Relaxed structures: K(110) on TaN-ended TaN(0001) (ε-TaN structure)

The metal film is strained to fit the substrate, and the learned potential PET-MAD placed it. DFT then relaxed the substrate's upper half and the film's two nearest planes, with the rest of the film rigid.

The interface (24 K, 45 N and 45 Ta atoms), relaxed in r2SCAN+rVV10:
114
Lattice="7.7835 4.4938 0 -10.378 8.9876 0 0 0 31.9708" pbc="T T F"
Ta 2.595 1.499 5.5
Ta -0.002 2.997 5.5
Ta 5.187 2.997 5.5
Ta -5.189 5.993 5.5
Ta 0 5.993 5.5
Ta 5.189 5.993 5.5
Ta -7.786 7.49 5.5
Ta -2.597 7.49 5.5
Ta 2.592 7.49 5.5
Ta -2.594 10.487 5.5
Ta 0 0.001 6.877
N -1.014 1.757 6.923
N 1.579 2.737 6.92
Ta -2.595 4.495 6.877
N -0.566 4.495 6.921
Ta 2.594 4.495 6.877
N 4.623 4.495 6.921
N -3.609 6.251 6.923
N 1.58 6.251 6.923
N -6.204 7.231 6.92
N -1.015 7.231 6.92
N 4.174 7.231 6.92
N -8.35 8.988 6.921
Ta -5.189 8.988 6.877
N -3.161 8.988 6.921
Ta 0 8.988 6.877
N 2.028 8.988 6.921
N -6.204 10.745 6.923
N -1.014 10.745 6.923
N -3.61 11.725 6.92
Ta 2.595 1.498 8.369
Ta 0 2.996 8.369
Ta 5.189 2.996 8.369
Ta -5.189 5.992 8.369
Ta 0 5.992 8.369
Ta 5.189 5.992 8.369
Ta -7.784 7.49 8.369
Ta -2.595 7.49 8.369
Ta 2.594 7.49 8.369
Ta -2.595 10.486 8.369
Ta 0.002 0.001 9.749
N -1.016 1.76 9.806
N 1.576 2.737 9.806
Ta -2.598 4.491 9.755
N -0.565 4.492 9.808
Ta 2.592 4.497 9.758
N 4.624 4.492 9.809
N -3.609 6.254 9.81
N 1.576 6.256 9.811
N -6.203 7.229 9.807
N -1.017 7.229 9.812
N 4.169 7.225 9.809
N -8.343 8.986 9.805
Ta -5.189 8.99 9.75
N -3.156 8.985 9.808
Ta 0.001 8.988 9.76
N 2.032 8.986 9.812
N -1.014 10.749 9.808
N -6.204 10.752 9.805
N -3.611 11.723 9.807
Ta 2.595 1.503 11.34
Ta 5.181 5.989 11.349
Ta -2.592 10.487 11.346
Ta -0.005 2.993 11.365
Ta 5.192 2.998 11.37
Ta -5.185 5.987 11.35
Ta -0.002 5.995 11.351
Ta -7.777 7.492 11.367
Ta -2.594 7.492 11.375
Ta 2.589 7.488 11.357
Ta -2.608 4.477 12.512
Ta 2.583 4.493 12.527
Ta -10.359 8.983 12.501
Ta -5.189 9.01 12.504
Ta 0.001 8.993 12.528
N -0.97 1.66 12.584
N 1.625 2.812 12.59
N -0.673 4.495 12.582
N 4.518 4.495 12.593
N -3.56 6.161 12.603
N 1.61 6.175 12.631
N -6.141 7.323 12.58
N -0.964 7.314 12.602
N 4.21 7.287 12.628
N -8.425 8.998 12.591
N -3.253 8.997 12.6
N 1.944 8.995 12.632
N -6.168 10.676 12.592
N -0.97 10.668 12.592
N -3.554 11.807 12.599
K 2.585 1.538 14.786
K 5.49 5.609 14.823
K -0.407 5.843 14.822
K -5.111 6.423 14.817
K 2.598 7.495 14.786
K -2.539 10.493 14.793
K -2.057 2.926 18.925
K 1.95 4.965 18.881
K -1.774 7.867 18.856
K -9.161 8.681 18.867
K -5.188 10.881 18.878
K -5.756 5.628 19.067
K 1.645 2.329 22.732
K 5.537 4.576 22.732
K -1.814 5.325 22.732
K 2.077 7.572 22.732
K -5.274 8.321 22.732
K -1.382 10.568 22.732
K -2.031 2.704 26.481
K 1.861 4.951 26.481
K -5.49 5.7 26.481
K -1.598 7.947 26.481
K -8.949 8.696 26.481
K -5.058 10.943 26.481

The strained film alone (24 K atoms), relaxed in r2SCAN+rVV10:
24
Lattice="7.7835 4.4938 0 -10.378 8.9876 0 0 0 31.9708" pbc="T T F"
K -1.144 5.294 15.025
K 5.342 4.68 15.142
K 1.831 1.904 15.227
K -4.963 7.944 15.195
K -1.406 10.647 15.231
K 2.332 7.949 15.392
K -5.024 10.851 18.85
K -1.993 2.785 18.898
K 1.972 4.895 18.91
K -1.537 7.847 18.896
K -9.01 8.68 19.043
K -5.54 5.768 19.134
K 1.645 2.329 22.732
K 5.537 4.576 22.732
K -1.814 5.325 22.732
K 2.077 7.572 22.732
K -5.274 8.321 22.732
K -1.382 10.568 22.732
K -2.031 2.704 26.481
K 1.861 4.951 26.481
K -5.49 5.7 26.481
K -1.598 7.947 26.481
K -8.949 8.696 26.481
K -5.058 10.943 26.481

The substrate's slab alone (45 N and 45 Ta atoms), relaxed in r2SCAN+rVV10:
90
Lattice="7.7835 4.4938 0 -10.378 8.9876 0 0 0 31.9708" pbc="T T F"
Ta 2.595 1.499 5.5
Ta -0.002 2.997 5.5
Ta 5.187 2.997 5.5
Ta -5.189 5.993 5.5
Ta 0 5.993 5.5
Ta 5.189 5.993 5.5
Ta -7.786 7.49 5.5
Ta -2.597 7.49 5.5
Ta 2.592 7.49 5.5
Ta -2.594 10.487 5.5
Ta 0 0.001 6.877
N -1.014 1.757 6.923
N 1.579 2.737 6.92
Ta -2.595 4.495 6.877
N -0.566 4.495 6.921
Ta 2.594 4.495 6.877
N 4.623 4.495 6.921
N -3.609 6.251 6.923
N 1.58 6.251 6.923
N -6.204 7.231 6.92
N -1.015 7.231 6.92
N 4.174 7.231 6.92
N -8.35 8.988 6.921
Ta -5.189 8.988 6.877
N -3.161 8.988 6.921
Ta 0 8.988 6.877
N 2.028 8.988 6.921
N -6.204 10.745 6.923
N -1.014 10.745 6.923
N -3.61 11.725 6.92
Ta 2.595 1.498 8.369
Ta 0 2.996 8.369
Ta 5.189 2.996 8.369
Ta -5.189 5.992 8.369
Ta 0 5.992 8.369
Ta 5.189 5.992 8.369
Ta -7.784 7.49 8.369
Ta -2.595 7.49 8.369
Ta 2.594 7.49 8.369
Ta -2.595 10.486 8.369
Ta -2.596 4.493 9.749
Ta 2.593 4.493 9.749
Ta 7.782 4.494 9.749
Ta -5.19 8.987 9.749
Ta -0.001 8.987 9.749
N -1.015 1.756 9.811
N 1.579 2.736 9.812
N -0.567 4.493 9.812
N 4.622 4.493 9.812
N -3.609 6.25 9.811
N 1.58 6.25 9.811
N -6.204 7.23 9.812
N -1.015 7.23 9.812
N 4.174 7.23 9.812
N -8.351 8.987 9.812
N -3.162 8.987 9.812
N 2.027 8.987 9.812
N -6.204 10.743 9.811
N -1.015 10.743 9.811
N -3.61 11.724 9.812
Ta 2.592 1.497 11.384
Ta -0.002 2.995 11.384
Ta 5.187 2.995 11.384
Ta -5.192 5.991 11.384
Ta -0.003 5.991 11.384
Ta 5.186 5.991 11.384
Ta -7.786 7.489 11.384
Ta -2.597 7.489 11.384
Ta 2.592 7.489 11.384
Ta -2.597 10.484 11.384
N -0.968 1.67 12.566
N 1.627 2.821 12.568
Ta -2.598 4.493 12.565
N -0.669 4.492 12.567
Ta 2.591 4.493 12.565
N 4.52 4.492 12.567
Ta 7.78 4.493 12.565
N -3.562 6.164 12.566
N 1.627 6.164 12.566
N -6.156 7.315 12.568
N -0.967 7.315 12.568
N 4.222 7.315 12.568
N -8.452 8.986 12.567
Ta -5.192 8.987 12.565
N -3.263 8.986 12.567
Ta -0.003 8.987 12.565
N 1.926 8.986 12.567
N -6.157 10.658 12.566
N -0.968 10.658 12.566
N -3.562 11.809 12.568

The strained film alone (24 K atoms), relaxed in r2SCAN+rVV10:
24
Lattice="7.7835 4.4938 0 -10.378 8.9876 0 0 0 31.9708" pbc="T T F"
K 1.942 2.666 14.871
K 5.833 4.913 14.871
K -1.517 5.662 14.871
K 2.374 7.909 14.871
K -4.977 8.657 14.871
K -1.085 10.904 14.871
K -1.734 3.04 18.62
K 2.158 5.287 18.62
K -5.193 6.036 18.62
K -1.301 8.283 18.62
K -8.653 9.032 18.62
K -4.761 11.279 18.62
K 1.942 2.666 22.369
K 5.833 4.913 22.369
K -1.517 5.662 22.369
K 2.374 7.909 22.369
K -4.977 8.657 22.369
K -1.085 10.904 22.369
K -1.734 3.04 26.117
K 2.158 5.287 26.117
K -5.193 6.036 26.117
K -1.301 8.283 26.117
K -8.653 9.032 26.117
K -4.761 11.279 26.117
